Relaxed structures: In0.8125Ga0.1875As0.3125P0.6875/In0.875Ga0.125As0.5P0.5 on InP(001)

Each layer is strained to the substrate's lattice, and an alloy is one quasirandom cell.

A superlattice of the two layers (As23Ga8In40P25), relaxed in r2SCAN:
96
Lattice="8.3226 0 0 0 8.3226 0 0 0 35.4498" pbc="T T T"
Ga 4.098 8.257 0.638
In 4.131 4.216 0.693
In 0.044 8.303 0.672
In 0.017 4.178 0.788
P 2.202 8.316 2.071
As 6.11 8.291 2.06
P 2.116 4.157 2.217
P 6.196 4.173 2.171
In 2.191 2.037 3.62
In 6.12 2.089 3.63
In 2.153 6.276 3.604
In 6.167 6.218 3.654
As 0 2.061 5.033
As 0.013 6.254 5.073
P 4.148 2.071 5.271
As 4.142 6.244 5.298
In 8.316 0.009 6.615
Ga 4.157 0.05 6.608
In 0.047 4.146 6.591
Ga 4.109 4.104 6.589
P 2.183 0.009 7.948
P 6.131 0.009 7.952
P 2.195 4.147 7.99
As 6.13 4.151 7.994
In 2.146 6.261 9.436
In 6.187 2.014 9.501
In 2.138 2.058 9.45
In 6.18 6.308 9.487
P 0.017 2.064 10.856
P 0.016 6.256 10.857
P 4.143 1.973 11.011
P 4.145 6.349 11.018
In 0 4.152 12.31
In 0.056 0.007 12.354
Ga 4.107 0.007 12.354
In 4.167 4.156 12.354
P 2.202 0.018 13.775
As 6.131 0.027 13.757
P 2.077 4.149 13.777
P 6.252 4.137 13.792
In 2.134 6.23 15.217
In 6.204 6.204 15.246
In 2.159 2.103 15.278
In 6.176 2.124 15.344
As 0.014 6.245 16.718
As 0.031 2.075 16.79
P 4.14 2.208 16.893
As 4.16 6.133 16.856
In 4.145 0.037 18.254
Ga 4.173 4.144 18.308
In 8.319 4.193 18.316
In 0.036 8.287 18.308
P 6.138 4.167 19.663
As 6.235 0 19.784
As 2.186 4.253 19.797
As 2.109 8.217 19.885
In 6.224 2.161 21.223
In 6.18 6.17 21.244
In 2.094 2.095 21.293
Ga 2.156 6.216 21.31
As 0.083 6.213 22.679
P 4.084 6.22 22.71
As 4.184 2.091 22.822
As 8.298 2.102 22.797
In 0.013 4.19 24.337
In 4.147 4.229 24.295
In 4.191 8.245 24.257
In 8.288 8.289 24.299
P 2.096 4.184 25.782
P 6.227 4.191 25.76
As 2.104 8.309 25.823
P 6.215 8.294 25.797
In 6.181 2.105 27.234
In 2.148 2.156 27.29
In 2.103 6.175 27.336
In 6.222 6.22 27.281
P 8.307 6.21 28.724
As 8.318 2.107 28.757
P 4.173 2.207 28.831
P 4.182 6.132 28.806
Ga 4.206 4.191 30.202
In 0.028 8.255 30.198
In 4.148 8.316 30.152
In 8.284 4.226 30.295
P 6.105 4.19 31.643
As 2.216 4.279 31.69
As 6.234 8.313 31.683
As 2.103 8.213 31.767
In 6.19 2.133 33.141
In 2.11 2.104 33.155
Ga 2.174 6.231 33.217
In 6.152 6.21 33.204
As 8.31 2.126 34.648
As 0.098 6.194 34.568
P 4.058 6.321 34.68
As 4.151 1.994 34.753
